Relaxed structures: Fm-3m Ag(111) on F-43m BeSe(111)A

7 cells of Ag(111) on 4 of BeSe(111)A, with [12-3] along [10-1]; the film is strained by −4.5% and −4.5% in the plane and +3.8% along its normal. The learned potential PET-MAD placed the film on the substrate, for up to three pairs of terminations. DFT then relaxed up to 6 Å on each side of the interface, with the rest of the substrate held and the rest of the film rigid, and the same atoms of each slab alone.

The interface (Ag35Be32Se32), relaxed in r2SCAN+rVV10:
99
Lattice="7.291 0 0 3.6455 6.3142 0 0 0 48" pbc="T T F"
Be 1.827 3.153 7.204
Se 5.47 1.049 7.269
Se 1.827 1.054 7.302
Se 3.643 4.205 7.303
Se 7.3 4.203 7.302
Be 3.772 2.031 8.172
Be 7.172 2.031 8.169
Be 5.473 5.257 8.243
Be 9.114 5.4 8.172
Se 3.65 2.103 10.402
Se 7.291 2.102 10.398
Se 5.47 5.261 10.419
Se 9.116 5.264 10.402
Be 3.667 0.012 11.143
Be 7.273 0.012 11.143
Be 5.471 3.134 11.143
Be 1.823 3.156 11.137
Se 0 0 13.367
Se 3.646 0 13.367
Se 1.823 3.157 13.367
Se 5.468 3.157 13.367
Be 1.823 1.052 14.111
Be 5.468 1.052 14.111
Be 3.646 4.209 14.111
Be 7.291 4.209 14.111
Se 1.823 1.052 16.343
Se 5.468 1.052 16.343
Se 3.646 4.209 16.343
Se 7.291 4.209 16.343
Be 3.646 2.105 17.088
Be 7.291 2.105 17.088
Be 5.468 5.262 17.088
Be 9.114 5.262 17.088
Se 3.646 2.105 19.32
Se 7.291 2.105 19.32
Se 5.468 5.262 19.32
Se 9.114 5.262 19.32
Be 0 0 20.064
Be 3.646 0 20.064
Be 1.823 3.157 20.064
Be 5.468 3.157 20.064
Se 0 0 22.297
Se 3.646 0 22.297
Se 1.823 3.157 22.297
Se 5.468 3.157 22.297
Be 1.823 1.052 23.041
Be 5.468 1.052 23.041
Be 3.646 4.209 23.041
Be 7.291 4.209 23.041
Se 5.467 1.048 25.268
Se 1.817 1.054 25.268
Se 3.648 4.213 25.269
Se 7.29 4.21 25.271
Be 3.644 2.105 25.964
Be 7.283 2.105 26.003
Be 5.47 5.268 26.005
Be 9.115 5.257 26.005
Se 3.643 2.105 28.223
Se 7.284 2.059 28.245
Se 5.43 5.289 28.251
Se 9.152 5.28 28.251
Be 5.526 3.201 28.8
Be 9.042 3.185 28.804
Be 7.299 6.242 28.802
Ag 7.291 0.002 30.311
Ag 4.7 0.89 31.125
Ag 2.067 1.806 31.119
Ag 6.772 2.687 31.098
Ag 4.174 3.63 31.123
Ag 8.871 4.524 31.096
Ag 6.231 5.425 31.099
Ag 1.548 0.296 33.486
Ag 6.27 1.187 33.484
Ag 8.347 3.012 33.531
Ag 5.736 3.897 33.533
Ag 3.137 4.829 33.487
Ag 7.808 5.715 33.534
Ag 3.653 2.103 33.564
Ag 3.144 0.579 35.948
Ag 7.831 1.481 35.948
Ag 5.227 2.383 35.948
Ag 2.623 3.285 35.948
Ag 7.31 4.187 35.948
Ag 4.706 5.089 35.948
Ag 9.393 5.991 35.948
Ag 4.708 0.884 38.38
Ag 2.104 1.786 38.38
Ag 6.792 2.688 38.38
Ag 4.188 3.59 38.38
Ag 8.875 4.492 38.38
Ag 6.271 5.394 38.38
Ag 3.667 6.296 38.38
Ag 1.584 0.283 40.845
Ag 6.271 1.185 40.845
Ag 3.667 2.087 40.845
Ag 8.354 2.989 40.845
Ag 5.75 3.891 40.845
Ag 3.146 4.793 40.845
Ag 7.833 5.695 40.845

The strained slab of Fm-3m Ag(111) alone (Ag35), relaxed in r2SCAN+rVV10:
35
Lattice="7.291 0 0 3.6455 6.3142 0 0 0 23.04" pbc="T T F"
Ag 0.013 0.004 6.623
Ag 4.7 0.906 6.623
Ag 2.096 1.808 6.623
Ag 6.783 2.71 6.623
Ag 4.179 3.612 6.623
Ag 8.866 4.514 6.623
Ag 6.262 5.416 6.623
Ag 1.576 0.304 9.087
Ag 6.263 1.206 9.087
Ag 3.659 2.108 9.087
Ag 8.346 3.01 9.087
Ag 5.742 3.912 9.087
Ag 3.138 4.814 9.087
Ag 7.825 5.716 9.087
Ag 3.138 0.606 11.52
Ag 7.825 1.508 11.52
Ag 5.221 2.41 11.52
Ag 2.617 3.312 11.52
Ag 7.304 4.214 11.52
Ag 4.7 5.116 11.52
Ag 9.387 6.018 11.52
Ag 0.016 0.009 13.953
Ag 4.703 0.911 13.953
Ag 2.099 1.813 13.953
Ag 6.786 2.716 13.953
Ag 4.182 3.618 13.953
Ag 8.869 4.519 13.953
Ag 6.265 5.421 13.953
Ag 1.578 0.31 16.417
Ag 6.265 1.212 16.417
Ag 3.661 2.114 16.417
Ag 8.348 3.016 16.417
Ag 5.744 3.918 16.417
Ag 3.14 4.82 16.417
Ag 7.828 5.722 16.417

The interface (Ag35Be32Se32), relaxed in r2SCAN+rVV10:
99
Lattice="7.291 0 0 3.6455 6.3142 0 0 0 50.4" pbc="T T F"
Se 1.846 1.063 7.677
Se 5.451 1.058 7.672
Se 3.643 4.186 7.672
Be 3.651 2.104 8.54
Be 7.292 1.642 8.599
Be 5.066 5.489 8.599
Be 9.51 5.487 8.597
Se 7.293 2.123 10.748
Se 5.487 5.253 10.75
Se 9.098 5.252 10.746
Se 3.647 2.105 10.774
Be 0 0 11.502
Be 3.647 0.022 11.496
Be 1.843 3.148 11.497
Be 5.451 3.147 11.496
Se 0 0 13.724
Se 3.646 0 13.724
Se 1.823 3.157 13.724
Se 5.468 3.157 13.724
Be 1.823 1.052 14.468
Be 5.468 1.052 14.468
Be 3.646 4.209 14.468
Be 7.291 4.209 14.468
Se 1.823 1.052 16.7
Se 5.468 1.052 16.7
Se 3.646 4.209 16.7
Se 7.291 4.209 16.7
Be 3.646 2.105 17.444
Be 7.291 2.105 17.444
Be 5.468 5.262 17.444
Be 9.114 5.262 17.444
Se 3.646 2.105 19.677
Se 7.291 2.105 19.677
Se 5.468 5.262 19.677
Se 9.114 5.262 19.677
Be 0 0 20.421
Be 3.646 0 20.421
Be 1.823 3.157 20.421
Be 5.468 3.157 20.421
Se 0 0 22.653
Se 3.646 0 22.653
Se 1.823 3.157 22.653
Se 5.468 3.157 22.653
Be 1.823 1.052 23.397
Be 5.468 1.052 23.397
Be 3.646 4.209 23.397
Be 7.291 4.209 23.397
Se 5.468 1.016 25.637
Se 1.822 1.052 25.61
Se 3.613 4.226 25.637
Se 7.321 4.227 25.636
Be 3.662 2.113 26.3
Be 7.273 2.115 26.298
Be 5.467 5.24 26.297
Be 9.113 5.261 26.563
Se 3.673 2.118 28.508
Se 7.26 2.124 28.503
Se 5.463 5.225 28.501
Se 9.11 5.26 29.007
Be 5.466 3.156 29.054
Be 0.167 0.101 29.428
Be 3.467 0.092 29.432
Be 1.822 2.955 29.435
Se 1.811 1.041 30.857
Ag 4.921 1.671 32.86
Ag 6.979 3.469 32.867
Ag 4.396 4.354 32.862
Ag 9.076 5.268 32.882
Ag 2.312 2.604 33.048
Ag 7.479 0.749 33.055
Ag 6.505 6.145 33.063
Ag 4.399 0.159 35.403
Ag 1.786 1.054 35.445
Ag 6.475 1.96 35.408
Ag 3.872 2.854 35.406
Ag 8.546 3.762 35.4
Ag 5.949 4.66 35.411
Ag 3.352 5.551 35.401
Ag 5.957 0.421 37.846
Ag 3.354 1.323 37.846
Ag 8.041 2.225 37.846
Ag 5.437 3.128 37.846
Ag 2.833 4.03 37.846
Ag 7.52 4.932 37.846
Ag 4.916 5.834 37.846
Ag 7.522 0.727 40.279
Ag 4.918 1.629 40.279
Ag 2.315 2.531 40.279
Ag 7.002 3.433 40.279
Ag 4.398 4.335 40.279
Ag 9.085 5.237 40.279
Ag 6.481 6.139 40.279
Ag 4.398 0.125 42.743
Ag 1.794 1.027 42.743
Ag 6.481 1.929 42.743
Ag 3.877 2.831 42.743
Ag 8.564 3.733 42.743
Ag 5.96 4.636 42.743
Ag 3.356 5.537 42.743
